Relaxed structures from a DFT study of interstitial N at the Σ5 (310)[001] symmetric tilt grain boundary in CsCl-type RuAl

They can include metastable forms and reference structures, such as a clean host or a free molecule. Learned potentials proposed many of the starting structures, and made any amorphous part.

A periodic cell (Al78NRu78), relaxed in r2SCAN with the first 24 atoms held:
157
Lattice="8.9491 0 0 0 9.4332 0 0 0 25.0331" pbc="T T T"
Ru 1.492 8.683 0.612
Ru 4.475 8.683 0.612
Ru 7.458 8.683 0.612
Al 0 4.099 0.861
Al 2.983 4.099 0.861
Al 5.966 4.099 0.861
Ru 1.492 5.923 1.692
Ru 4.475 5.923 1.692
Ru 7.458 5.923 1.692
Al 0 0.98 1.961
Al 2.983 0.98 1.961
Al 5.966 0.98 1.961
Al 0 8.631 23.527
Al 2.983 8.631 23.527
Al 5.966 8.631 23.527
Ru 1.492 3.82 23.87
Ru 4.475 3.82 23.87
Ru 7.458 3.82 23.87
Al 0 1.786 24.472
Al 2.983 1.786 24.472
Al 5.966 1.786 24.472
Ru 0 6.539 24.729
Ru 2.983 6.539 24.729
Ru 5.966 6.539 24.729
Ru 1.492 2.955 2.538
Ru 4.474 2.955 2.538
Ru 7.458 2.955 2.538
Al 0.001 7.749 2.628
Al 2.983 7.749 2.628
Al 5.966 7.749 2.628
Al 0 4.802 3.618
Al 2.983 4.801 3.618
Al 5.966 4.802 3.618
Ru 1.492 0.098 3.684
Ru 4.475 0.097 3.682
Ru 7.457 0.097 3.682
Al 2.986 2.023 4.535
Al 5.967 2.027 4.528
Al 8.947 2.022 4.535
Ru 1.492 6.71 4.481
Ru 4.475 6.709 4.479
Ru 7.458 6.709 4.48
Ru 1.492 3.858 5.479
Ru 4.477 3.861 5.483
Ru 7.457 3.861 5.483
Al 2.989 8.54 5.542
Al 5.967 8.537 5.543
Al 8.944 8.54 5.542
Ru 1.493 1.024 6.421
Ru 4.486 1.027 6.421
Ru 7.449 1.027 6.421
Al 2.989 5.781 6.359
Al 5.967 5.785 6.357
Al 8.947 5.781 6.359
Al 2.994 2.866 7.38
Al 5.968 2.868 7.389
Al 8.942 2.866 7.38
Ru 1.493 7.603 7.388
Ru 4.481 7.607 7.408
Ru 7.454 7.607 7.408
Ru 1.494 4.793 8.207
Ru 4.489 4.806 8.228
Ru 7.448 4.806 8.229
Al 3.018 0.117 8.277
Al 5.968 0.085 8.318
Al 8.919 0.117 8.277
Ru 1.494 1.962 9.346
Al 3.002 6.565 9.277
Al 5.968 6.603 9.311
Al 8.935 6.565 9.277
Ru 4.487 1.958 9.36
Ru 7.451 1.958 9.359
Al 3.013 3.902 9.977
Al 5.969 3.94 10.012
Al 8.924 3.902 9.977
Ru 1.494 8.468 10.045
Ru 4.455 8.461 10.216
Ru 7.482 8.46 10.216
Al 0.017 0.787 11.03
Al 2.972 0.787 11.031
Al 5.969 0.781 11.046
Ru 1.494 5.465 11.264
Ru 4.457 5.606 11.36
Ru 7.48 5.607 11.361
Al 0.123 7.571 11.9
Al 2.866 7.571 11.899
Al 5.968 7.627 11.968
Ru 0.019 2.915 12.213
Ru 2.969 2.915 12.214
Ru 5.966 2.914 12.206
Ru 4.473 0.812 13.163
Ru 7.467 0.812 13.163
Ru 1.494 0.898 13.196
N 1.494 8.007 13.254
Al 0.04 5.341 13.399
Al 2.949 5.341 13.399
Al 5.968 5.349 13.38
Ru 1.494 3.543 14.24
Ru 4.473 3.535 14.208
Ru 7.463 3.535 14.207
Al 0.005 8.479 14.453
Al 2.984 8.479 14.453
Al 5.969 8.488 14.472
Ru 4.47 6.503 15.048
Ru 7.468 6.504 15.047
Al 3.005 1.714 15.181
Al 5.969 1.709 15.167
Al 8.932 1.714 15.181
Ru 1.494 6.521 15.155
Al 5.969 4.65 16.134
Al 2.991 4.651 16.152
Al 8.945 4.652 16.151
Ru 4.47 9.344 16.203
Ru 7.468 9.344 16.203
Ru 1.494 9.369 16.244
Ru 1.494 2.732 17.01
Ru 4.481 2.743 17.016
Ru 7.456 2.743 17.016
Al 2.997 7.423 17.07
Al 5.968 7.421 17.051
Al 8.939 7.423 17.07
Ru 1.493 5.574 18.015
Ru 4.48 5.577 18.009
Ru 7.456 5.577 18.009
Al 3 0.902 18.082
Al 5.968 0.89 18.059
Al 8.935 0.902 18.082
Al 0.001 3.654 18.895
Al 2.984 3.654 18.895
Al 5.967 3.656 18.897
Ru 1.492 8.405 18.948
Ru 4.479 8.403 18.956
Ru 7.455 8.403 18.956
Ru 1.492 1.82 19.934
Ru 4.48 1.822 19.933
Ru 7.453 1.821 19.933
Al 0.001 6.551 19.912
Al 2.984 6.551 19.912
Al 5.967 6.552 19.913
Ru 1.492 4.613 20.768
Ru 4.475 4.618 20.763
Ru 7.458 4.618 20.764
Al 2.985 9.327 20.82
Al 5.967 9.327 20.824
Al 8.948 9.328 20.821
Al 2.986 2.831 21.821
Al 5.967 2.833 21.823
Al 8.946 2.831 21.82
Ru 1.492 7.455 21.868
Ru 4.474 7.454 21.871
Ru 7.458 7.454 21.871
Al 0 5.492 22.534
Al 2.984 5.492 22.534
Al 5.966 5.492 22.534
Ru 1.492 0.956 22.701
Ru 4.475 0.955 22.702
Ru 7.458 0.955 22.702

A periodic cell (Al78NRu78), relaxed in r2SCAN with the first 24 atoms held:
157
Lattice="8.9491 0 0 0 9.4332 0 0 0 25.0331" pbc="T T T"
Ru 1.492 8.683 0.612
Ru 4.475 8.683 0.612
Ru 7.458 8.683 0.612
Al 0 4.099 0.861
Al 2.983 4.099 0.861
Al 5.966 4.099 0.861
Ru 1.492 5.923 1.692
Ru 4.475 5.923 1.692
Ru 7.458 5.923 1.692
Al 0 0.98 1.961
Al 2.983 0.98 1.961
Al 5.966 0.98 1.961
Al 0 8.631 23.527
Al 2.983 8.631 23.527
Al 5.966 8.631 23.527
Ru 1.492 3.82 23.87
Ru 4.475 3.82 23.87
Ru 7.458 3.82 23.87
Al 0 1.786 24.472
Al 2.983 1.786 24.472
Al 5.966 1.786 24.472
Ru 0 6.539 24.729
Ru 2.983 6.539 24.729
Ru 5.966 6.539 24.729
Ru 1.492 2.951 2.533
Ru 4.475 2.951 2.534
Ru 7.458 2.95 2.533
Al 0 7.749 2.623
Al 2.984 7.748 2.623
Al 5.966 7.748 2.623
Al 0 4.795 3.612
Al 2.985 4.795 3.612
Al 5.965 4.795 3.612
Ru 1.492 0.09 3.679
Ru 4.475 0.09 3.679
Ru 7.458 0.09 3.679
Al 0.001 2.011 4.531
Al 2.985 2.01 4.533
Al 5.966 2.01 4.533
Ru 1.491 6.703 4.47
Ru 4.475 6.704 4.47
Ru 7.458 6.703 4.47
Ru 1.493 3.847 5.468
Ru 4.475 3.848 5.473
Ru 7.458 3.847 5.468
Al 0.001 8.528 5.537
Al 2.983 8.529 5.537
Al 5.968 8.529 5.537
Al 0.001 5.774 6.34
Al 2.984 5.779 6.339
Al 5.968 5.778 6.339
Ru 1.491 1.006 6.422
Ru 4.476 1.005 6.423
Ru 7.461 1.006 6.422
Al 0.002 2.844 7.366
Al 2.984 2.841 7.369
Al 5.969 2.841 7.369
Ru 1.491 7.593 7.397
Ru 4.476 7.596 7.395
Ru 7.461 7.593 7.397
Ru 1.498 4.783 8.182
Ru 4.477 4.789 8.187
Ru 7.456 4.783 8.183
Al 0.002 0.071 8.306
Al 2.975 0.074 8.299
Al 5.978 0.074 8.298
Ru 1.487 1.931 9.347
Ru 4.478 1.933 9.342
Ru 7.468 1.931 9.347
Al 0.002 6.557 9.272
Al 2.989 6.571 9.267
Al 5.964 6.57 9.267
Al 0.003 3.889 9.933
Al 3.005 3.888 9.939
Al 5.95 3.889 9.939
Ru 1.489 8.433 10.197
Ru 7.466 8.433 10.197
Ru 4.477 8.461 10.167
Al 2.979 0.782 11.04
Al 5.976 0.781 11.04
Al 0.003 0.741 11.076
Ru 1.533 5.48 11.239
Ru 7.422 5.48 11.24
Ru 4.477 5.554 11.323
Al 0.003 7.47 11.915
Al 3 7.582 11.905
Al 5.954 7.582 11.905
Ru 0.002 2.912 12.155
Ru 3.042 2.946 12.178
Ru 5.91 2.945 12.177
Ru 4.478 0.806 13.16
Ru 1.523 0.911 13.165
Ru 7.432 0.911 13.165
Al 0.003 5.269 13.267
Al 2.962 5.414 13.4
Al 5.992 5.414 13.4
N 0.002 7.031 13.76
Ru 1.508 3.57 14.177
Ru 4.476 3.581 14.194
Ru 7.445 3.571 14.175
Al 0.002 8.707 14.41
Al 2.97 8.484 14.455
Al 5.984 8.484 14.455
Ru 4.477 6.507 15.135
Al 2.999 1.74 15.163
Al 5.955 1.741 15.163
Al 0.002 1.792 15.182
Ru 1.472 6.516 15.181
Ru 7.482 6.516 15.181
Al 0.002 4.604 16.151
Al 2.982 4.638 16.152
Al 5.971 4.639 16.152
Ru 1.495 9.383 16.202
Ru 4.477 9.362 16.192
Ru 7.458 9.383 16.202
Ru 1.503 2.747 17.026
Ru 7.45 2.747 17.026
Ru 4.477 2.752 17.021
Al 0.002 7.493 17.116
Al 2.986 7.459 17.092
Al 5.966 7.459 17.092
Ru 1.479 5.593 18.014
Ru 4.476 5.587 18.022
Ru 7.474 5.593 18.014
Al 0.001 0.905 18.074
Al 2.992 0.899 18.068
Al 5.96 0.899 18.068
Al 0.001 3.658 18.902
Al 2.985 3.672 18.901
Al 5.966 3.672 18.901
Ru 1.496 8.425 18.973
Ru 4.476 8.416 18.969
Ru 7.455 8.425 18.973
Ru 1.495 1.831 19.933
Ru 4.475 1.831 19.931
Ru 7.455 1.83 19.932
Al 0.001 6.566 19.926
Al 2.982 6.556 19.913
Al 5.969 6.555 19.913
Ru 1.493 4.621 20.77
Ru 4.475 4.623 20.771
Ru 7.457 4.621 20.771
Al 0 9.342 20.832
Al 2.987 9.34 20.831
Al 5.964 9.34 20.832
Al 0 2.833 21.821
Al 2.985 2.834 21.822
Al 5.966 2.834 21.822
Ru 1.492 7.458 21.875
Ru 4.475 7.458 21.872
Ru 7.457 7.458 21.875
Al 0 5.494 22.537
Al 2.983 5.495 22.537
Al 5.966 5.495 22.537
Ru 1.492 0.958 22.705
Ru 4.475 0.958 22.705
Ru 7.457 0.958 22.705

A periodic cell (Al78NRu78), relaxed in r2SCAN with the first 24 atoms held:
157
Lattice="8.9491 0 0 0 9.4332 0 0 0 25.0331" pbc="T T T"
Ru 1.492 8.683 0.612
Ru 4.475 8.683 0.612
Ru 7.458 8.683 0.612
Al 0 4.099 0.861
Al 2.983 4.099 0.861
Al 5.966 4.099 0.861
Ru 1.492 5.923 1.692
Ru 4.475 5.923 1.692
Ru 7.458 5.923 1.692
Al 0 0.98 1.961
Al 2.983 0.98 1.961
Al 5.966 0.98 1.961
Al 0 8.631 23.527
Al 2.983 8.631 23.527
Al 5.966 8.631 23.527
Ru 1.492 3.82 23.87
Ru 4.475 3.82 23.87
Ru 7.458 3.82 23.87
Al 0 1.786 24.472
Al 2.983 1.786 24.472
Al 5.966 1.786 24.472
Ru 0 6.539 24.729
Ru 2.983 6.539 24.729
Ru 5.966 6.539 24.729
Ru 1.492 2.964 2.54
Ru 4.475 2.964 2.539
Ru 7.458 2.964 2.54
Al 0.001 7.76 2.623
Al 2.983 7.759 2.623
Al 5.966 7.759 2.622
Al 0 4.82 3.616
Al 2.984 4.82 3.616
Al 5.966 4.821 3.614
Ru 1.492 0.115 3.686
Ru 4.475 0.114 3.683
Ru 7.458 0.115 3.683
Al 0.001 2.049 4.532
Al 2.984 2.049 4.533
Al 5.967 2.047 4.534
Ru 1.491 6.738 4.475
Ru 4.474 6.739 4.472
Ru 7.458 6.739 4.472
Ru 1.492 3.897 5.48
Ru 4.478 3.896 5.48
Ru 7.456 3.896 5.48
Al 0 8.581 5.542
Al 2.984 8.581 5.542
Al 5.967 8.581 5.542
Al 2.992 5.832 6.346
Al 5.967 5.835 6.344
Al 8.943 5.832 6.346
Ru 1.493 1.074 6.429
Ru 4.475 1.071 6.428
Ru 7.461 1.071 6.428
Al 2.994 2.927 7.377
Al 5.968 2.92 7.387
Al 8.942 2.927 7.377
Ru 1.493 7.663 7.397
Ru 4.478 7.665 7.401
Ru 7.457 7.665 7.401
Ru 1.494 4.88 8.193
Ru 4.489 4.877 8.21
Ru 7.447 4.877 8.211
Al 0.004 0.154 8.303
Al 2.983 0.154 8.303
Al 5.968 0.16 8.302
Ru 1.494 2.046 9.341
Al 0.002 6.668 9.281
Al 2.986 6.668 9.281
Al 5.968 6.659 9.292
Ru 4.472 2.041 9.359
Ru 7.465 2.041 9.36
Al 0 4.036 9.938
Al 2.988 4.036 9.938
Al 5.968 4 10.011
Ru 1.494 8.533 10.18
Ru 4.478 8.523 10.175
Ru 7.459 8.522 10.175
Al 2.997 0.833 11.018
Al 5.969 0.839 11.005
Al 8.941 0.833 11.018
Ru 1.493 5.67 11.298
Ru 4.473 5.68 11.323
Ru 7.464 5.679 11.323
Al 0.009 7.69 11.976
Al 2.979 7.689 11.976
Al 5.968 7.699 11.963
Ru 3.119 3.004 12.097
Ru 8.814 3.004 12.097
Ru 5.968 2.916 12.206
N 1.492 2.12 12.693
Ru 1.494 0.174 13.129
Ru 4.504 0.682 13.143
Ru 7.432 0.678 13.142
Al 2.995 5.287 13.367
Al 5.967 5.298 13.358
Al 8.942 5.288 13.367
Ru 1.493 3.41 14.215
Ru 4.489 3.442 14.253
Ru 7.447 3.443 14.253
Al 3.109 8.358 14.526
Al 5.968 8.391 14.506
Al 8.828 8.357 14.526
Ru 1.494 6.466 15.014
Ru 4.495 6.388 15.088
Ru 7.441 6.388 15.087
Al 3.028 1.588 15.193
Al 5.968 1.62 15.177
Al 8.907 1.588 15.192
Al 0.004 4.586 16.138
Al 2.983 4.585 16.137
Al 5.967 4.555 16.158
Ru 1.494 9.264 16.197
Ru 4.497 9.269 16.262
Ru 7.44 9.269 16.262
Ru 1.493 2.672 16.977
Ru 4.478 2.669 17.032
Ru 7.458 2.669 17.031
Al 0.007 7.343 17.073
Al 2.98 7.344 17.073
Al 5.968 7.329 17.088
Ru 1.493 5.515 18.004
Ru 4.472 5.509 18.022
Ru 7.463 5.509 18.021
Al 0.015 0.843 18.075
Al 2.971 0.843 18.076
Al 5.968 0.851 18.106
Al 0.012 3.599 18.893
Al 2.973 3.598 18.893
Al 5.967 3.601 18.909
Ru 1.492 8.358 18.963
Ru 4.472 8.354 18.966
Ru 7.462 8.353 18.966
Ru 1.492 1.778 19.935
Ru 4.468 1.781 19.943
Ru 7.465 1.781 19.942
Al 0.004 6.512 19.915
Al 2.981 6.512 19.915
Al 5.967 6.512 19.918
Ru 1.492 4.588 20.765
Ru 4.472 4.585 20.768
Ru 7.46 4.585 20.767
Al 0.001 9.294 20.827
Al 2.982 9.294 20.827
Al 5.967 9.295 20.826
Al 0.003 2.814 21.822
Al 2.981 2.814 21.822
Al 5.967 2.813 21.82
Ru 1.492 7.432 21.877
Ru 4.475 7.432 21.88
Ru 7.458 7.432 21.88
Al 0.001 5.475 22.535
Al 2.983 5.475 22.535
Al 5.966 5.474 22.534
Ru 1.492 0.946 22.704
Ru 4.475 0.946 22.705
Ru 7.458 0.946 22.705

A periodic cell (Al78NRu78), relaxed in r2SCAN with the first 24 atoms held:
157
Lattice="8.9491 0 0 0 9.4332 0 0 0 25.0331" pbc="T T T"
Ru 1.492 8.683 0.612
Ru 4.475 8.683 0.612
Ru 7.458 8.683 0.612
Al 0 4.099 0.861
Al 2.983 4.099 0.861
Al 5.966 4.099 0.861
Ru 1.492 5.923 1.692
Ru 4.475 5.923 1.692
Ru 7.458 5.923 1.692
Al 0 0.98 1.961
Al 2.983 0.98 1.961
Al 5.966 0.98 1.961
Al 0 8.631 23.527
Al 2.983 8.631 23.527
Al 5.966 8.631 23.527
Ru 1.492 3.82 23.87
Ru 4.475 3.82 23.87
Ru 7.458 3.82 23.87
Al 0 1.786 24.472
Al 2.983 1.786 24.472
Al 5.966 1.786 24.472
Ru 0 6.539 24.729
Ru 2.983 6.539 24.729
Ru 5.966 6.539 24.729
Ru 1.491 2.956 2.531
Ru 4.475 2.954 2.529
Ru 7.458 2.956 2.531
Al 0 7.751 2.622
Al 2.983 7.751 2.621
Al 5.966 7.751 2.621
Al 0.001 4.801 3.614
Al 2.986 4.799 3.613
Al 5.965 4.799 3.613
Ru 1.492 0.098 3.677
Ru 4.475 0.098 3.676
Ru 7.458 0.098 3.676
Al 0.001 2.026 4.525
Al 2.982 2.027 4.522
Al 5.969 2.027 4.522
Ru 1.493 6.71 4.47
Ru 4.475 6.71 4.469
Ru 7.457 6.71 4.47
Ru 1.493 3.861 5.475
Ru 4.475 3.857 5.475
Ru 7.458 3.861 5.475
Al 0.001 8.539 5.529
Al 2.986 8.543 5.528
Al 5.964 8.543 5.528
Al 0.001 5.785 6.343
Al 2.989 5.783 6.344
Al 5.963 5.783 6.344
Ru 1.493 1.028 6.408
Ru 4.476 1.037 6.404
Ru 7.459 1.028 6.408
Al 0.002 2.865 7.375
Al 2.978 2.86 7.38
Al 5.974 2.86 7.38
Ru 1.499 7.606 7.374
Ru 4.476 7.612 7.383
Ru 7.452 7.606 7.373
Ru 1.497 4.802 8.205
Ru 4.477 4.79 8.204
Ru 7.457 4.802 8.205
Al 0.002 0.112 8.266
Al 3.004 0.12 8.268
Al 5.949 0.12 8.268
Al 0.002 6.574 9.237
Al 3.012 6.572 9.258
Al 5.941 6.572 9.258
Ru 1.48 1.948 9.357
Ru 7.475 1.948 9.357
Ru 4.478 1.97 9.358
Al 0.002 3.932 9.968
Al 2.977 3.918 9.97
Al 5.978 3.918 9.97
Ru 1.52 8.452 10.075
Ru 7.435 8.452 10.075
Ru 4.477 8.485 10.161
Al 2.98 0.805 11.032
Al 5.976 0.804 11.032
Al 0.003 0.726 11.084
Ru 1.501 5.583 11.317
Ru 4.477 5.574 11.306
Ru 7.453 5.584 11.317
Al 0.002 7.535 11.791
Al 3.002 7.595 11.89
Al 5.953 7.595 11.89
Ru 0.002 2.966 12.18
Ru 3.026 2.957 12.203
Ru 5.923 2.957 12.203
N 0.003 9.07 12.834
Ru 4.477 0.846 13.181
Ru 1.548 0.938 13.214
Ru 7.406 0.938 13.214
Al 0.002 5.389 13.401
Al 2.99 5.377 13.393
Al 5.963 5.376 13.393
Ru 1.492 3.547 14.218
Ru 7.46 3.547 14.217
Ru 4.476 3.551 14.235
Al 0.002 8.354 14.524
Al 2.981 8.461 14.464
Al 5.972 8.462 14.464
Ru 1.512 6.462 15.126
Ru 4.477 6.492 15.111
Ru 7.441 6.463 15.126
Al 2.999 1.726 15.225
Al 5.954 1.727 15.224
Al 0.002 1.739 15.259
Al 0.002 4.623 16.167
Al 2.994 4.625 16.167
Al 5.959 4.624 16.166
Ru 1.491 9.337 16.204
Ru 4.477 9.334 16.209
Ru 7.462 9.338 16.203
Ru 1.5 2.735 17.05
Ru 4.476 2.733 17.053
Ru 7.453 2.735 17.05
Al 0.001 7.412 17.095
Al 2.985 7.419 17.082
Al 5.968 7.419 17.082
Ru 1.494 5.567 18.037
Ru 4.476 5.571 18.034
Ru 7.458 5.567 18.037
Al 0.001 0.881 18.077
Al 2.984 0.878 18.074
Al 5.968 0.878 18.074
Al 0.001 3.647 18.919
Al 2.986 3.65 18.922
Al 5.965 3.65 18.922
Ru 1.492 8.399 18.968
Ru 4.475 8.398 18.967
Ru 7.458 8.399 18.969
Ru 1.492 1.81 19.94
Ru 4.475 1.81 19.939
Ru 7.457 1.81 19.94
Al 0.001 6.548 19.926
Al 2.984 6.548 19.925
Al 5.966 6.548 19.925
Ru 1.491 4.612 20.779
Ru 4.475 4.613 20.779
Ru 7.458 4.612 20.779
Al 0 9.323 20.831
Al 2.984 9.323 20.831
Al 5.965 9.323 20.831
Al 0 2.826 21.824
Al 2.985 2.826 21.824
Al 5.965 2.826 21.824
Ru 1.492 7.45 21.879
Ru 4.475 7.45 21.879
Ru 7.458 7.449 21.88
Al 0 5.488 22.541
Al 2.983 5.489 22.541
Al 5.966 5.489 22.541
Ru 1.492 0.953 22.706
Ru 4.475 0.953 22.707
Ru 7.458 0.953 22.706

A periodic cell (Al78NRu78), relaxed in r2SCAN with the first 24 atoms held:
157
Lattice="8.9491 0 0 0 9.4332 0 0 0 25.0331" pbc="T T T"
Ru 1.492 8.683 0.612
Ru 4.475 8.683 0.612
Ru 7.458 8.683 0.612
Al 0 4.099 0.861
Al 2.983 4.099 0.861
Al 5.966 4.099 0.861
Ru 1.492 5.923 1.692
Ru 4.475 5.923 1.692
Ru 7.458 5.923 1.692
Al 0 0.98 1.961
Al 2.983 0.98 1.961
Al 5.966 0.98 1.961
Al 0 8.631 23.527
Al 2.983 8.631 23.527
Al 5.966 8.631 23.527
Ru 1.492 3.82 23.87
Ru 4.475 3.82 23.87
Ru 7.458 3.82 23.87
Al 0 1.786 24.472
Al 2.983 1.786 24.472
Al 5.966 1.786 24.472
Ru 0 6.539 24.729
Ru 2.983 6.539 24.729
Ru 5.966 6.539 24.729
Ru 1.492 2.958 2.534
Ru 4.475 2.96 2.538
Ru 7.458 2.96 2.538
Al 0.001 7.752 2.628
Al 2.983 7.752 2.628
Al 5.966 7.751 2.63
Al 0 4.811 3.617
Al 2.984 4.811 3.617
Al 5.966 4.812 3.618
Ru 1.492 0.105 3.683
Ru 4.475 0.105 3.683
Ru 7.457 0.106 3.682
Al -0.001 2.038 4.53
Al 2.985 2.038 4.53
Al 5.967 2.04 4.528
Ru 1.492 6.721 4.483
Ru 4.473 6.72 4.482
Ru 7.459 6.72 4.483
Ru 1.492 3.877 5.478
Ru 4.477 3.88 5.486
Ru 7.457 3.88 5.485
Al 2.987 8.559 5.541
Al 5.967 8.558 5.541
Al 8.946 8.56 5.541
Ru 1.493 1.052 6.417
Ru 4.481 1.054 6.419
Ru 7.454 1.054 6.419
Al 2.987 5.795 6.366
Al 5.967 5.803 6.365
Al 8.948 5.795 6.366
Al 2.989 2.905 7.382
Al 5.968 2.898 7.392
Al 8.947 2.905 7.382
Ru 1.493 7.631 7.386
Ru 4.48 7.635 7.402
Ru 7.455 7.635 7.402
Ru 1.494 4.831 8.229
Ru 4.488 4.834 8.241
Ru 7.449 4.834 8.241
Al 3.005 0.141 8.276
Al 5.968 0.13 8.3
Al 8.932 0.141 8.276
Ru 1.494 1.995 9.327
Al 3.005 6.615 9.273
Al 5.968 6.63 9.306
Al 8.932 6.615 9.274
Ru 4.476 1.999 9.355
Ru 7.462 1.999 9.354
Al 2.99 3.955 10.004
Al 5.969 3.961 10.028
Al 8.947 3.955 10.004
Ru 1.494 8.506 10.081
Ru 4.472 8.513 10.18
Ru 7.465 8.513 10.18
Al 0.035 0.825 11.015
Al 2.954 0.825 11.016
Al 5.97 0.828 11.022
Ru 1.494 5.639 11.207
Ru 4.464 5.646 11.364
Ru 7.473 5.646 11.366
Al 0.033 7.677 11.907
Al 2.955 7.677 11.907
Al 5.969 7.675 11.949
Ru 2.992 2.931 12.224
Ru 5.966 2.918 12.228
Ru 8.944 2.93 12.223
Ru 4.454 0.725 13.126
Ru 7.485 0.724 13.126
N 1.494 7.052 13.089
Ru 1.495 0.903 13.172
Al 0.073 5.375 13.377
Al 2.916 5.376 13.377
Al 5.967 5.358 13.382
Ru 4.471 3.526 14.221
Ru 7.464 3.527 14.219
Ru 1.494 3.523 14.253
Al 0.044 8.412 14.454
Al 2.944 8.412 14.455
Al 5.968 8.429 14.478
Al 5.969 1.673 15.129
Ru 4.463 6.457 15.069
Ru 7.474 6.458 15.067
Al 2.998 1.678 15.167
Al 8.938 1.679 15.166
Ru 1.494 6.423 15.206
Al 5.969 4.618 16.146
Al 2.991 4.604 16.174
Al 8.944 4.604 16.173
Ru 1.494 9.321 16.204
Ru 4.47 9.313 16.189
Ru 7.468 9.312 16.189
Ru 1.494 2.699 17.025
Ru 4.484 2.704 17.009
Ru 7.452 2.704 17.009
Al 2.989 7.394 17.085
Al 5.968 7.398 17.058
Al 8.946 7.394 17.084
Ru 1.493 5.542 18.043
Ru 4.481 5.552 18.016
Ru 7.455 5.551 18.016
Al 2.992 0.867 18.067
Al 5.968 0.858 18.053
Al 8.943 0.867 18.067
Al 2.991 3.626 18.899
Al 5.967 3.629 18.895
Al 8.943 3.625 18.899
Ru 1.492 8.392 18.956
Ru 4.478 8.384 18.955
Ru 7.456 8.384 18.955
Ru 1.492 1.801 19.934
Ru 4.478 1.799 19.927
Ru 7.455 1.799 19.927
Al -0.001 6.538 19.918
Al 2.985 6.538 19.918
Al 5.967 6.537 19.914
Ru 1.492 4.597 20.774
Ru 4.475 4.604 20.765
Ru 7.458 4.604 20.766
Al 2.985 9.314 20.823
Al 5.967 9.313 20.823
Al 8.947 9.314 20.823
Al 2.987 2.82 21.818
Al 5.967 2.821 21.817
Al 8.945 2.82 21.818
Ru 1.491 7.443 21.875
Ru 4.475 7.444 21.874
Ru 7.458 7.444 21.874
Al -0.001 5.484 22.536
Al 2.984 5.484 22.535
Al 5.966 5.483 22.535
Ru 1.492 0.951 22.702
Ru 4.475 0.951 22.702
Ru 7.457 0.951 22.703
